Relaxed point defects in NaSc2AsS2 (R-3m)

Each is one defect in a periodic cell, named by the atoms that it adds and removes. Nearby atoms may have rearranged, and its site needn't be the most stable one. Unless it was free, the lattice is the bulk crystal's, which may come from another functional.

One S vacancy (As8Na8S15Sc16, charge +2), relaxed in r2SCAN:
47
Lattice="-9.4563 3.2758 0 -1.8913 -9.8273 0 3.7825 -2.1838 9.9703" pbc="T T T"
As -5.685 -3.197 0.018
As -7.627 -0.027 0.026
As -9.388 3.236 0.022
Sc -5.644 -7.628 1.63
Sc -1.884 -7.643 1.635
Sc -3.793 -4.358 1.623
Sc -7.58 -4.35 1.644
Sc -1.882 -1.101 1.636
Sc -9.497 -1.097 1.653
Sc -5.68 -1.067 1.668
Sc -7.539 2.182 1.679
S -5.678 -5.444 3.034
S -1.925 -5.446 3.026
S -7.58 -2.171 3.047
S -3.799 -2.18 3.014
S -3.764 -8.742 3.059
S -9.458 -5.459 3.055
S -0.001 -2.166 3.073
S -5.638 1.095 3.052
Na -1.889 -7.449 4.912
Na -2.067 -1.185 4.914
Na -7.386 2.097 4.923
Na -5.656 -7.628 4.971
Na -7.555 -4.367 4.971
Na -3.817 -4.371 4.964
Na 0.01 -4.357 4.976
Na -5.686 -1.113 4.978
S -7.596 -6.586 6.912
S -3.734 -6.59 6.898
S -0.045 -6.579 6.905
S -5.689 -3.293 6.886
S -1.885 -3.223 6.907
S 1.886 -3.223 6.897
S -3.728 -0.026 6.913
Sc -5.611 -7.657 8.323
Sc 1.874 -7.655 8.32
Sc -3.827 -4.376 8.306
Sc 0.012 -4.316 8.317
Sc -5.703 -1.132 8.306
Sc 0.212 -11.027 8.473
Sc -1.879 -7.406 8.476
Sc -2.079 -1.204 8.473
As -3.744 -8.755 9.923
As -0.028 -8.754 9.899
As 0.005 -2.144 9.918
As -5.682 -5.459 9.956
As 1.882 -5.457 9.951

One Sc vacancy (As8Na8S16Sc15, charge -3), relaxed in r2SCAN:
47
Lattice="-9.4563 3.2758 0 -1.8913 -9.8273 0 3.7825 -2.1838 9.9703" pbc="T T T"
As -3.77 -6.548 -0.001
As -1.898 -3.274 0.001
Sc -1.948 -7.67 1.646
Sc -7.517 -4.425 1.637
Sc -3.834 -4.41 1.649
Sc -9.471 -1.102 1.611
Sc -1.909 -1.022 1.639
Sc -5.643 -1.016 1.658
Sc -7.492 2.176 1.65
S -7.613 -2.192 3.025
S -0.03 -2.214 3.024
S -9.419 -5.47 3.058
S -1.897 -5.462 3.064
S -3.769 -2.14 3.06
S -3.567 -8.844 3.166
S -5.665 -5.22 3.166
S -5.872 0.986 3.165
Na -5.665 -7.643 4.441
Na -1.867 -7.668 5.004
Na -7.555 -4.36 4.99
Na 0.014 -4.363 4.961
Na -3.793 -4.338 4.994
Na -5.703 -1.106 4.982
Na -1.87 -1.093 4.993
Na 1.865 -1.118 4.999
S -1.884 -9.843 6.925
S -7.588 -6.563 6.884
S -0.003 -6.561 6.896
S -3.76 -6.547 6.882
S -5.667 -3.276 6.915
S -1.894 -3.292 6.891
S 1.898 -3.291 6.909
S -3.787 -0.037 6.887
Sc -5.651 -7.658 8.268
Sc -3.785 -4.391 8.343
Sc -5.675 -1.097 8.348
Sc -0.01 -10.908 8.396
Sc -1.889 -7.672 8.391
Sc 1.876 -7.67 8.351
Sc 0.007 -4.344 8.354
Sc -1.863 -1.079 8.385
As -3.812 -8.737 9.934
As -5.667 -5.48 9.963
As -1.891 -5.453 9.967
As -3.785 -2.195 9.961
As -0.01 -2.198 9.958
As -5.655 1.086 9.958

One interstitial S atom (As8Na8S17Sc16, charge -2), loosely relaxed in r2SCAN:
49
Lattice="-9.4563 3.2758 0 -1.8913 -9.8273 0 3.7825 -2.1838 9.9703" pbc="T T T"
Sc -5.558 -7.577 1.479
Sc -7.556 -4.524 1.5
Sc -2.018 -1.014 1.511
Sc -1.842 -7.648 1.597
Sc -3.771 -4.324 1.598
Sc -9.351 -1.023 1.832
Sc -5.836 -1.018 1.84
Sc -7.585 2.013 1.838
S -3.734 -8.649 2.977
S -9.479 -5.548 3.049
S -5.584 -5.451 2.98
S -7.608 -2.667 2.995
S -3.881 -2.155 3.046
S -0.443 -1.957 3.023
S -5.278 1.325 2.977
S -1.881 -5.449 3.062
S -7.585 -0.005 3.388
Na -5.563 -7.573 4.935
Na -1.852 -7.648 4.942
Na -7.544 -4.525 4.931
Na -3.762 -4.34 4.938
Na -2.035 -0.982 4.933
Na -0.039 -10.904 5.046
Na -0.03 -4.39 5.033
Na -5.7 -1.129 5.048
S -1.903 -9.837 6.868
S -7.557 -6.571 6.87
S -3.766 -6.55 6.866
S 0.016 -6.571 6.863
S -5.656 -3.286 6.867
S -1.897 -3.297 6.862
S -3.815 0.006 6.867
S 1.887 -3.287 6.958
Sc 0.002 -10.928 8.338
Sc -5.668 -7.642 8.32
Sc -1.881 -7.644 8.308
Sc 1.939 -7.63 8.292
Sc -3.766 -4.372 8.328
Sc -0.001 -4.38 8.343
Sc -1.915 -1.113 8.276
Sc -5.673 -1.089 8.362
As -3.805 -8.815 9.878
As -7.549 -8.736 9.945
As 0.086 -8.686 9.887
As -5.657 -5.452 9.932
As -1.891 -5.461 9.935
As 1.907 -5.463 9.948
As -3.804 -2.203 9.93
As -0.08 -2.17 9.898

One interstitial S atom (As8Na8S17Sc16, charge -1, atomic moments summing to 0.7 μB), loosely relaxed in r2SCAN:
49
Lattice="-9.4563 3.2758 0 -1.8913 -9.8273 0 3.7825 -2.1838 9.9703" pbc="T T T"
Sc -5.579 -7.583 1.527
Sc -7.555 -4.506 1.502
Sc -1.997 -1.014 1.519
Sc -1.853 -7.648 1.601
Sc -3.773 -4.327 1.602
Sc -9.41 -1.066 1.732
Sc -5.803 -1.035 1.767
Sc -7.586 2.047 1.759
S -3.749 -8.653 2.996
S -9.449 -5.514 3.027
S -5.597 -5.452 2.994
S -7.466 -2.617 3.028
S -3.832 -2.14 3.033
S -0.313 -1.871 3.042
S -5.374 1.289 3.006
S -1.872 -5.443 3.06
S -7.777 -0.165 3.367
Na -1.861 -7.667 4.946
Na -5.582 -7.579 4.945
Na -3.787 -4.343 4.945
Na -7.546 -4.514 4.96
Na -5.668 -1.093 5.027
Na 1.898 -1.101 5.019
Na -2.007 -0.984 4.951
Na -0.132 -4.447 5.072
S -1.888 -9.836 6.87
S -7.553 -6.566 6.879
S -3.764 -6.552 6.874
S 0.016 -6.574 6.878
S -5.662 -3.279 6.874
S -1.901 -3.282 6.877
S 1.884 -3.286 6.943
S -3.802 0.011 6.877
Sc 0.007 -10.921 8.329
Sc -5.668 -7.64 8.312
Sc -1.876 -7.646 8.309
Sc 1.928 -7.631 8.301
Sc -3.773 -4.377 8.317
Sc -0.002 -4.376 8.339
Sc -5.68 -1.086 8.341
Sc -1.903 -1.101 8.274
As -3.792 -8.795 9.901
As -7.543 -8.73 9.94
As 0.067 -8.695 9.905
As -5.657 -5.454 9.942
As -1.885 -5.453 9.934
As -3.796 -2.196 9.92
As -0.058 -2.162 9.918
As 1.903 -5.454 9.953

One interstitial As atom (As9Na8S16Sc16, charge +1), relaxed in r2SCAN:
49
Lattice="-9.4563 3.2758 0 -1.8913 -9.8273 0 3.7825 -2.1838 9.9703" pbc="T T T"
Sc -1.884 -7.746 1.542
Sc -7.566 -4.478 1.541
Sc -5.66 -7.661 1.606
Sc -3.847 -4.339 1.558
Sc -5.622 -1.051 1.556
Sc -1.913 -1.089 1.567
Sc -9.464 -1.011 1.589
Sc -7.541 2.157 1.564
S -0.008 -2.078 2.91
S -3.783 -8.739 3.011
S -1.863 -5.56 3.015
S -9.438 -5.501 2.974
S -5.649 -5.481 3.02
S -7.596 -2.298 2.995
S -3.815 -2.202 3.02
S -5.666 1.06 3.033
As 0.005 -5.497 4.422
Na -9.189 -7.468 4.905
Na -2.189 -0.908 4.897
Na -1.872 -7.813 4.958
Na -5.643 -7.621 4.956
Na -7.521 -4.468 4.965
Na -3.772 -4.384 4.971
Na -5.735 -1.108 4.969
Na -0.01 -2.84 5.369
S -1.883 -9.943 6.824
S -7.541 -6.567 6.894
S -3.766 -6.605 6.878
S -5.693 -3.319 6.887
S -1.982 -3.32 6.94
S -3.804 -0.019 6.891
S 1.96 -3.313 6.956
S -0.021 -6.617 7.065
Sc 0.026 -10.946 8.306
Sc -5.659 -7.668 8.297
Sc -1.909 -7.713 8.321
Sc 1.912 -7.687 8.35
Sc -3.825 -4.423 8.316
Sc -0.01 -4.418 8.315
Sc -5.656 -1.144 8.322
Sc -1.91 -1.135 8.283
As -3.778 -8.795 9.914
As -3.777 -2.224 9.945
As -0.007 -2.193 9.919
As -5.663 1.053 9.915
As 0.002 -8.769 9.963
As -5.668 -5.482 9.969
As -1.916 -5.476 9.955
As 1.882 -5.48 9.952

One interstitial As atom (As9Na8S16Sc16, charge +3), loosely relaxed in r2SCAN:
49
Lattice="-9.4563 3.2758 0 -1.8913 -9.8273 0 3.7825 -2.1838 9.9703" pbc="T T T"
As -3.728 -6.532 0.04
As -1.862 -9.782 0.065
As -9.416 -3.318 0.052
As -5.598 -3.294 0.071
As -1.891 -3.239 0.057
Sc -9.433 -1.089 1.648
Sc -5.597 -7.618 1.693
Sc -1.85 -7.621 1.71
Sc -7.506 -4.32 1.744
Sc -3.723 -4.349 1.722
Sc -5.629 -1.075 1.67
Sc -7.529 2.184 1.662
Sc -1.805 -1.075 1.756
S -5.635 1.115 3.023
S -3.727 -8.703 3.104
S -9.395 -5.465 3.067
S -5.64 -5.439 3.087
S -1.823 -5.441 3.081
S -7.526 -2.156 3.054
S 0.076 -2.182 3.069
S -3.736 -2.133 3.107
Na -5.661 -7.571 4.947
Na 0.098 -4.41 4.944
Na -5.803 -1.006 4.941
Na -9.312 -7.64 4.998
Na -1.799 -7.558 5.016
Na -3.769 -4.559 4.96
Na -7.511 -4.352 5.021
Na -1.563 -0.923 4.952
S -1.818 -3.648 6.734
S -4.051 0.21 6.73
S -3.75 -6.669 6.929
S 0.11 -6.583 6.941
S -7.516 -6.477 6.942
S 1.831 -3.224 6.933
S -1.781 -9.791 6.97
S -5.526 -3.221 6.953
Sc -3.402 -1.99 7.266
Sc -5.693 -7.624 8.324
Sc 0.03 -4.431 8.322
Sc 0.101 -10.857 8.362
Sc -1.775 -7.62 8.364
Sc 1.944 -7.634 8.398
Sc -3.72 -4.683 8.45
Sc -5.894 -0.912 8.455
As -1.398 -0.834 8.661
As -3.758 -2.187 9.861
As -3.743 -8.729 9.957
As 0.048 -2.185 9.955

One interstitial As atom (As9Na8S16Sc16, charge -1), loosely relaxed in r2SCAN:
49
Lattice="-9.4563 3.2758 0 -1.8913 -9.8273 0 3.7825 -2.1838 9.9703" pbc="T T T"
As -7.528 -6.557 0.036
As -3.769 -6.541 0.041
As -9.456 -3.266 0.034
As -5.677 -3.294 0.013
As -1.923 -3.29 0.061
As -7.599 -0.009 0.054
As -9.402 3.243 0.066
Sc -5.641 -7.64 1.636
Sc -1.892 -7.639 1.63
Sc -7.569 -4.373 1.649
Sc -3.819 -4.397 1.644
Sc -5.686 -1.123 1.625
Sc -1.9 -1.094 1.635
Sc -9.479 -1.101 1.669
Sc -7.527 2.188 1.658
S -3.767 -8.75 3.032
S -9.446 -5.459 3.015
S -5.605 1.054 3.048
S -5.689 -5.466 3.098
S -1.9 -5.433 3.098
S -7.567 -2.179 3.094
S -3.811 -2.195 3.053
S 0.008 -2.189 3.073
Na -1.908 -7.504 4.892
Na -1.988 -1.337 4.873
Na -7.373 1.785 4.875
Na -5.525 -7.733 5.036
Na -7.685 -4.446 5.019
Na -3.85 -4.372 5.015
Na -0.005 -4.364 5.026
Na -5.695 -1.196 5.023
S -3.004 -9.454 6.6
As -0.777 -9.497 6.551
S -3.804 -6.413 6.947
S 0.071 -6.393 6.95
S -5.697 -3.285 6.949
S -1.912 -3.268 6.933
S -7.404 -6.558 6.978
S 1.886 -3.317 6.964
S -3.999 -0.025 6.985
Sc -1.87 -7.709 8.232
Sc 0.127 -11 8.435
Sc -5.625 -7.649 8.381
Sc 1.874 -7.642 8.362
Sc -3.786 -4.356 8.382
Sc -0.019 -4.343 8.383
Sc -5.728 -1.139 8.398
Sc -2.01 -1.104 8.364
As -0.009 -2.147 9.958

One interstitial As atom (As9Na8S16Sc16, charge +2, atomic moments summing to 0.6 μB), loosely relaxed in r2SCAN:
49
Lattice="-9.4563 3.2758 0 -1.8913 -9.8273 0 3.7825 -2.1838 9.9703" pbc="T T T"
Sc -1.878 -7.764 1.544
Sc -3.879 -4.332 1.544
Sc -9.465 -1.036 1.481
Sc -5.593 -1.047 1.548
Sc -5.657 -7.662 1.604
Sc -7.578 -4.49 1.554
Sc -1.911 -1.107 1.569
Sc -7.542 2.149 1.58
S -0.006 -2.155 2.909
S -3.777 -8.742 3.001
S -9.445 -5.485 3.005
S -5.655 -5.477 3.017
S -7.639 -2.26 3.04
S -3.814 -2.211 3.015
S -5.664 1.057 3.029
S -1.822 -5.541 3.074
As -0.002 -5.361 4.47
Na -9.16 -7.444 4.908
Na -2.217 -0.889 4.888
Na -1.939 -7.844 4.963
Na -5.647 -7.629 4.955
Na -7.454 -4.499 4.979
Na -3.79 -4.383 4.971
Na -5.719 -1.103 4.971
Na 0 -2.689 5.421
S -1.879 -9.932 6.837
S -7.533 -6.58 6.902
S -3.77 -6.611 6.882
S -5.689 -3.317 6.887
S -1.969 -3.338 6.925
S -3.803 -0.03 6.9
S -0.018 -6.632 6.969
S 1.949 -3.332 6.96
Sc 0.036 -10.951 8.312
Sc -5.663 -7.683 8.3
Sc -1.919 -7.721 8.314
Sc 1.918 -7.697 8.341
Sc -3.829 -4.435 8.304
Sc -0.03 -4.409 8.302
Sc -5.651 -1.153 8.315
Sc -1.905 -1.136 8.28
As -3.775 -8.799 9.919
As 1.861 -5.497 9.937
As -3.758 -2.232 9.941
As 0.002 -2.198 9.915
As -5.664 1.042 9.927
As 0.011 -8.757 9.963
As -5.667 -5.5 9.961
As -1.928 -5.481 9.955

One interstitial Na atom (As8Na9S16Sc16, charge +1), relaxed in r2SCAN:
49
Lattice="-9.4563 3.2758 0 -1.8913 -9.8273 0 3.7825 -2.1838 9.9703" pbc="T T T"
As -7.565 -0.006 0.013
Sc -5.657 -7.632 1.617
Sc -1.91 -7.646 1.604
Sc -7.565 -4.381 1.602
Sc -3.798 -4.376 1.604
Sc -9.485 -1.106 1.601
Sc -5.653 -1.102 1.605
Sc -1.903 -1.083 1.601
Sc -7.564 2.207 1.605
S -3.79 -8.742 3.04
S -5.687 -5.454 3.042
S -1.935 -5.476 3.017
S -9.466 -5.413 3.017
S -7.564 -2.207 3.044
S -3.752 -2.204 3.018
S -0.025 -2.163 3.042
S -5.646 1.114 3.051
Na -7.566 0.006 4.368
Na -5.679 -7.65 4.982
Na -1.99 -7.657 4.962
Na -3.846 -4.438 4.965
Na -7.526 -4.302 4.977
Na -1.822 -1.094 4.977
Na 0.017 -10.383 5.061
Na -0.447 -4.637 5.056
Na -5.212 -1.342 5.067
S -1.904 -9.832 6.917
S -3.78 -6.558 6.9
S -0.002 -6.585 6.908
S -7.541 -6.549 6.919
S -5.669 -3.297 6.919
S -1.91 -3.28 6.91
S -3.758 0 6.925
S 1.894 -3.291 6.954
Sc 0.006 -10.918 8.337
Sc 1.892 -7.651 8.336
Sc -5.661 -7.642 8.333
Sc -1.896 -7.646 8.325
Sc -3.781 -4.378 8.335
Sc -0.006 -4.383 8.339
Sc -5.659 -1.104 8.35
Sc -1.895 -1.105 8.341
As -3.778 -8.743 9.962
As -0.008 -8.738 9.951
As -5.676 -5.459 9.961
As -1.895 -5.463 9.961
As 1.891 -5.465 9.956
As 0.002 -2.185 9.957
As -5.671 1.089 9.958

One interstitial Sc atom (As8Na8S16Sc17, charge +3), relaxed in r2SCAN:
49
Lattice="-9.4563 3.2758 0 -1.8913 -9.8273 0 3.7825 -2.1838 9.9703" pbc="T T T"
As -9.46 -3.24 0.003
Sc -1.974 -7.648 1.527
Sc -7.502 -4.37 1.531
Sc -9.471 -0.982 1.536
Sc -5.694 -7.624 1.585
Sc -3.823 -4.295 1.557
Sc -1.915 -1.072 1.59
Sc -5.61 -1.023 1.599
Sc -7.557 2.159 1.573
S -3.839 -8.724 2.965
S -5.618 -5.451 2.964
S -3.802 -2.171 3.028
S -0.003 -2.082 2.978
S -5.695 1.124 3.029
S -9.447 -5.376 3.128
S -1.849 -5.437 3.125
S -7.589 -2.161 3.123
Sc 0.015 -6.508 4.212
Na -2.047 -1.091 4.944
Na -5.756 -7.731 4.951
Na -9.379 -7.542 4.992
Na -3.691 -4.329 4.983
Na -5.656 -1.058 5.001
Na -2.487 -7.972 5.076
Na -6.927 -4.691 5.098
Na 0.026 -3.602 5.103
S -0.015 -6.52 6.702
S -1.89 -9.84 6.906
S -7.559 -6.547 6.913
S -3.819 -6.515 6.899
S -5.64 -3.234 6.921
S -1.914 -3.243 6.913
S 1.932 -3.237 6.93
S -3.777 0.023 6.899
Sc 0.008 -10.887 8.318
Sc -5.679 -7.625 8.311
Sc -1.923 -7.637 8.278
Sc 1.932 -7.635 8.307
Sc -3.791 -4.351 8.314
Sc 0.007 -4.305 8.289
Sc -5.655 -1.058 8.307
Sc -1.898 -1.067 8.294
As -3.785 -8.701 9.939
As -0.002 -8.676 9.921
As -1.88 -5.424 9.928
As 1.875 -5.442 9.918
As -0.011 -2.169 9.924
As -7.554 -8.707 9.963
As -3.767 -2.167 9.968

S in place of one Na atom (As8Na7S17Sc16, charge -1), relaxed in r2SCAN:
48
Lattice="-9.4563 3.2758 0 -1.8913 -9.8273 0 3.7825 -2.1838 9.9703" pbc="T T T"
As -7.566 -6.6 0.043
As -5.661 -3.321 0.035
As -7.566 -0.045 -0.001
As -3.797 -6.589 0.067
As -3.788 -0.012 0.06
Sc -7.737 -4.338 1.537
Sc -3.607 -4.314 1.55
Sc -1.917 -7.691 1.628
Sc -5.668 -1.15 1.637
Sc -1.868 -1.104 1.626
Sc -7.568 2.131 1.629
Sc -9.425 -1.104 1.653
Sc -5.689 -7.638 1.946
S -5.673 -5.166 2.756
S -3.671 -8.847 3.037
S -5.787 0.957 3.025
S -9.448 -5.487 3.057
S -1.897 -5.477 3.068
S -7.6 -2.22 3.07
S -3.741 -2.202 3.068
S 0.004 -2.217 3.074
S -5.718 -6.494 4.314
Na -9.292 -7.653 5.002
Na -2.041 -7.668 5.011
Na -7.594 -4.461 5.01
Na -3.795 -4.491 5.015
Na 0.013 -4.386 5.005
Na -5.617 -1.085 4.986
Na -1.894 -1.085 5.002
S -1.887 -9.865 6.939
S -0.019 -6.575 6.932
S -5.672 -3.328 6.901
S -1.879 -3.317 6.939
S 1.899 -3.307 6.923
S -3.751 -0.055 6.925
S -7.632 -6.575 7.026
S -3.714 -6.578 7.035
Sc -5.667 -7.685 8.272
Sc 1.854 -7.678 8.334
Sc -5.627 -1.117 8.306
Sc -0.019 -10.944 8.391
Sc -1.883 -7.693 8.395
Sc -3.773 -4.404 8.352
Sc 0.01 -4.369 8.359
Sc -1.88 -1.118 8.371
As -5.723 -5.459 9.943
As 1.958 -5.463 9.934
As -5.653 1.053 9.954

S in place of one Na atom (As8Na7S17Sc16, charge -3), relaxed in r2SCAN:
48
Lattice="-9.4563 3.2758 0 -1.8913 -9.8273 0 3.7825 -2.1838 9.9703" pbc="T T T"
As -7.545 -6.563 0.021
As -7.584 -0.024 0.009
As -3.832 -6.577 0.137
As -3.787 0.023 0.1
Sc -1.843 -7.652 1.549
Sc -7.588 -4.365 1.536
Sc -7.568 2.205 1.548
Sc -3.764 -4.332 1.606
Sc -9.453 -1.119 1.605
Sc -5.685 -1.114 1.613
Sc -1.843 -1.094 1.565
Sc -5.655 -7.628 2.45
S -3.482 -8.883 2.993
S -9.418 -5.461 3.023
S -5.682 -5.141 2.989
S -0.003 -2.204 3.024
S -5.923 0.965 3.005
S -1.885 -5.469 3.051
S -7.612 -2.198 3.051
S -3.749 -2.141 3.056
Na -1.983 -7.653 4.997
Na -9.398 -7.637 4.971
S -5.648 -7.602 4.962
Na -7.524 -4.466 4.975
Na -3.854 -4.489 4.989
Na -0.011 -4.376 4.992
Na -5.621 -1.03 4.971
Na -1.926 -1.014 4.98
S -1.93 -9.825 6.946
S -5.697 -3.327 6.906
S -1.842 -3.258 6.926
S 1.892 -3.269 6.914
S -3.769 -0.316 6.948
S 0.01 -6.533 6.952
S -7.878 -6.405 6.958
S -3.504 -6.42 6.979
Sc -5.689 -7.648 7.405
Sc -0.039 -10.917 8.421
Sc -1.876 -7.672 8.432
Sc 1.854 -7.646 8.399
Sc -3.766 -4.343 8.363
Sc 0.002 -4.339 8.365
Sc -5.68 -1.12 8.359
Sc -1.866 -1.089 8.43
As -7.504 -8.713 9.834
As -5.664 -5.479 9.875
As 1.897 -5.461 9.967
As -1.863 -5.429 9.962

S in place of one Sc atom (As8Na8S17Sc15, charge +1), loosely relaxed in r2SCAN:
48
Lattice="-9.4563 3.2758 0 -1.8913 -9.8273 0 3.7825 -2.1838 9.9703" pbc="T T T"
As -1.943 -3.281 0
As -5.655 -3.229 0.012
As -7.577 -0.007 0.016
As -7.501 -6.595 0.105
As -3.841 -6.578 0.105
As -3.789 0.089 0.11
S -5.662 -7.625 1.035
Sc -9.507 -1.117 1.641
Sc -1.869 -7.707 1.74
Sc -7.529 -4.335 1.729
Sc -1.846 -1.069 1.726
Sc -3.828 -4.307 1.752
Sc -5.736 -1.051 1.756
Sc -7.571 2.118 1.75
S -3.631 -8.823 3.105
S -9.421 -5.472 3.098
S -1.904 -5.462 3.082
S -5.679 -5.277 3.114
S -7.632 -2.169 3.082
S -0.032 -2.227 3.086
S -3.777 -2.13 3.1
S -5.824 1.018 3.142
Na -5.655 -7.631 4.544
Na -1.896 -7.672 5.007
Na -7.551 -4.351 4.97
Na -3.792 -4.351 5.012
Na -0.027 -4.361 4.961
Na -5.704 -1.074 5.019
Na -1.894 -1.067 5.008
Na 1.855 -1.114 5.013
S -3.785 -6.562 6.914
S 0.01 -6.579 6.913
S -7.601 -6.524 6.886
S -5.666 -3.275 6.915
S -1.888 -3.292 6.931
S 1.869 -3.284 6.948
S -3.792 -0.008 6.915
S -1.896 -9.832 6.994
Sc -5.76 -7.6 8.176
Sc 0.023 -10.948 8.33
Sc -1.914 -7.612 8.326
Sc 1.986 -7.594 8.273
Sc -0.008 -4.462 8.263
Sc -1.95 -1.125 8.31
Sc -3.771 -4.379 8.367
Sc -5.664 -1.079 8.37
As -7.504 -8.736 9.965
As -5.703 -5.514 9.962

S in place of one Sc atom (As8Na8S17Sc15, charge -1), loosely relaxed in r2SCAN:
48
Lattice="-9.4563 3.2758 0 -1.8913 -9.8273 0 3.7825 -2.1838 9.9703" pbc="T T T"
As -11.309 -6.554 0.007
As -7.761 -6.34 0.022
As -5.668 -3.273 0.029
As -1.917 -3.315 0.011
As -3.708 -0.233 0.029
As -7.541 0.001 0.025
As -3.685 -6.501 0.075
S -5.741 -7.598 0.301
Sc -9.496 -1.123 1.624
Sc -7.527 -4.316 1.743
Sc -1.839 -1.082 1.72
Sc -5.696 -1.036 1.737
Sc -7.538 2.12 1.742
Sc -1.882 -7.72 1.766
Sc -3.831 -4.32 1.771
S -9.411 -5.477 3.129
S -1.886 -5.457 3.108
S -7.614 -2.152 3.088
S -0.008 -2.235 3.078
S -3.762 -2.134 3.129
S -3.587 -8.848 3.164
S -5.667 -5.218 3.173
S -5.817 1.011 3.152
Na -5.644 -7.615 4.426
Na -1.889 -7.667 5.025
Na -7.559 -4.359 4.997
Na -0.011 -4.359 4.972
Na -3.781 -4.345 5.042
Na -5.677 -1.073 5.02
Na -1.875 -1.086 5.028
Na 1.886 -1.123 5.013
S -1.881 -9.842 6.903
S -0.011 -6.582 6.891
S -7.612 -6.545 6.865
S -3.76 -6.535 6.898
S -5.657 -3.274 6.926
S -1.893 -3.266 6.948
S 1.905 -3.297 6.926
S -3.762 -0.051 6.931
Sc -5.736 -7.62 8.156
Sc 1.941 -7.617 8.266
Sc -0.003 -4.443 8.281
Sc -0.016 -10.946 8.376
Sc -1.917 -7.669 8.369
Sc -3.758 -4.38 8.377
Sc -5.651 -1.082 8.376
Sc -1.827 -1.064 8.412
As -5.725 -5.495 9.966

S in place of one Sc atom (As8Na8S17Sc15, charge -3), loosely relaxed in r2SCAN:
48
Lattice="-9.4563 3.2758 0 -1.8913 -9.8273 0 3.7825 -2.1838 9.9703" pbc="T T T"
Sc -1.933 -7.655 1.63
Sc -7.494 -4.402 1.609
Sc -3.793 -4.393 1.611
Sc -9.464 -1.075 1.583
Sc -5.617 -1.055 1.58
Sc -1.883 -0.981 1.611
Sc -7.382 2.175 1.676
S -6.972 -7.902 2.651
S -9.422 -5.43 3.039
S -1.877 -5.428 3.038
S -7.647 -2.233 2.999
S -0.066 -2.182 2.993
S -3.745 -2.096 3.017
S -3.548 -8.806 3.154
S -5.602 -5.117 3.15
S -6.346 0.487 3.418
Na -5.424 -7.511 4.807
Na 0.059 -4.327 4.937
Na -0.086 -10.834 5.024
Na -1.809 -7.629 4.964
Na -7.555 -4.389 4.961
Na -3.691 -4.324 4.964
Na -1.857 -1.063 4.957
Na -5.559 -1.392 5.053
S -7.566 -6.54 6.839
S -3.726 -6.503 6.841
S -3.776 -0.002 6.846
S -1.864 -9.811 6.892
S 0.033 -6.545 6.857
S -5.635 -3.294 6.931
S -1.865 -3.256 6.859
S 1.926 -3.27 6.898
Sc 1.885 -7.655 8.339
Sc -5.651 -7.619 8.259
Sc -3.747 -4.367 8.326
Sc 0.038 -4.339 8.31
Sc -5.654 -1.063 8.337
Sc -1.845 -1.047 8.341
Sc 0.009 -10.897 8.384
Sc -1.865 -7.648 8.353
As -3.806 -8.664 9.823
As -7.503 -8.712 9.945
As 0.025 -8.712 9.945
As -5.643 -5.458 9.937
As -1.861 -5.437 9.938
As 1.911 -5.429 9.939
As -3.75 -2.166 9.938
As 0.017 -2.199 9.896

As in place of one Na atom (As9Na7S16Sc16, charge +2), loosely relaxed in r2SCAN:
48
Lattice="-9.4563 3.2758 0 -1.8913 -9.8273 0 3.7825 -2.1838 9.9703" pbc="T T T"
As -1.938 -9.797 0.031
As -1.878 -3.297 0.016
As -5.67 -3.335 0.054
As -7.537 0.019 0.064
Sc -5.702 -7.649 1.346
Sc -1.858 -7.566 1.608
Sc -7.658 -4.359 1.612
Sc -3.702 -4.384 1.623
Sc -5.661 -1.205 1.611
Sc -1.928 -1.176 1.614
Sc -7.668 2.257 1.6
Sc -9.421 -1.074 1.666
S -1.881 -5.453 3.078
S -9.502 -5.441 3.067
S -7.534 -2.196 3.076
S -3.792 -2.224 3.069
S -0.005 -2.148 3.075
S -3.938 -8.663 3.161
S -5.69 -5.612 3.158
S -5.563 1.165 3.171
As -5.701 -7.67 4.342
Na -0.047 -10.903 5.013
Na -1.884 -7.618 5.013
Na -7.606 -4.354 5.012
Na -3.75 -4.378 5.033
Na 0.011 -4.37 5.007
Na -1.911 -1.154 5.022
Na -5.667 -1.142 5.024
S -1.915 -9.839 6.908
S -0.002 -6.563 6.922
S -7.602 -6.545 6.898
S -3.764 -6.536 6.932
S -5.652 -3.286 6.949
S 1.895 -3.302 6.935
S -3.798 -0.034 6.924
S -1.885 -3.306 6.951
Sc -5.699 -7.637 8.216
Sc -0.019 -10.934 8.3
Sc -1.907 -7.65 8.305
Sc 1.899 -7.647 8.305
Sc 0.006 -4.406 8.324
Sc -5.668 -1.102 8.348
Sc -1.911 -1.112 8.323
Sc -3.771 -4.37 8.355
As -3.836 -8.717 9.949
As 0.014 -8.73 9.95
As -5.684 -5.456 9.967
As -0.007 -2.228 9.967

As in place of one Na atom (As9Na7S16Sc16, charge -2), loosely relaxed in r2SCAN:
48
Lattice="-9.4563 3.2758 0 -1.8913 -9.8273 0 3.7825 -2.1838 9.9703" pbc="T T T"
As -7.554 -6.569 0.008
As -3.792 -6.554 0.044
As -5.657 -3.303 0.03
As -3.787 -0.032 0.02
Sc -1.879 -7.688 1.597
Sc -7.636 -4.357 1.578
Sc -3.707 -4.36 1.587
Sc -9.432 -1.104 1.645
Sc -5.667 -1.132 1.627
Sc -1.858 -1.122 1.613
Sc -7.574 2.163 1.598
Sc -5.623 -7.712 1.717
S -3.639 -8.831 2.962
S -5.695 -5.418 3.028
S -5.757 1.069 2.999
S -9.432 -5.463 3.063
S -1.88 -5.468 3.075
S -7.557 -2.209 3.082
S -3.766 -2.199 3.088
S 0.019 -2.197 3.08
As -5.904 -7.114 4.516
Na -2.014 -7.652 4.983
Na -9.33 -7.624 5.009
Na -7.592 -4.432 5.028
Na -3.767 -4.398 5.016
Na 0.015 -4.374 5.002
Na -5.644 -1.082 5.002
Na -1.908 -1.031 4.988
S -1.894 -9.844 6.914
S -0.014 -6.565 6.907
S -5.676 -3.318 6.9
S -1.877 -3.291 6.919
S 1.895 -3.297 6.91
S -3.776 -0.025 6.899
S -3.744 -6.526 6.968
S -7.657 -6.519 7.056
Sc -5.664 -7.648 8.29
Sc -5.633 -1.108 8.335
Sc -0.015 -10.916 8.394
Sc -1.886 -7.647 8.363
Sc 1.87 -7.649 8.374
Sc -3.755 -4.37 8.359
Sc 0.02 -4.364 8.351
Sc -1.884 -1.082 8.359
As -5.658 1.066 9.929
As -5.673 -5.458 9.961
As 1.925 -5.471 9.969
As -3.778 -2.201 9.967
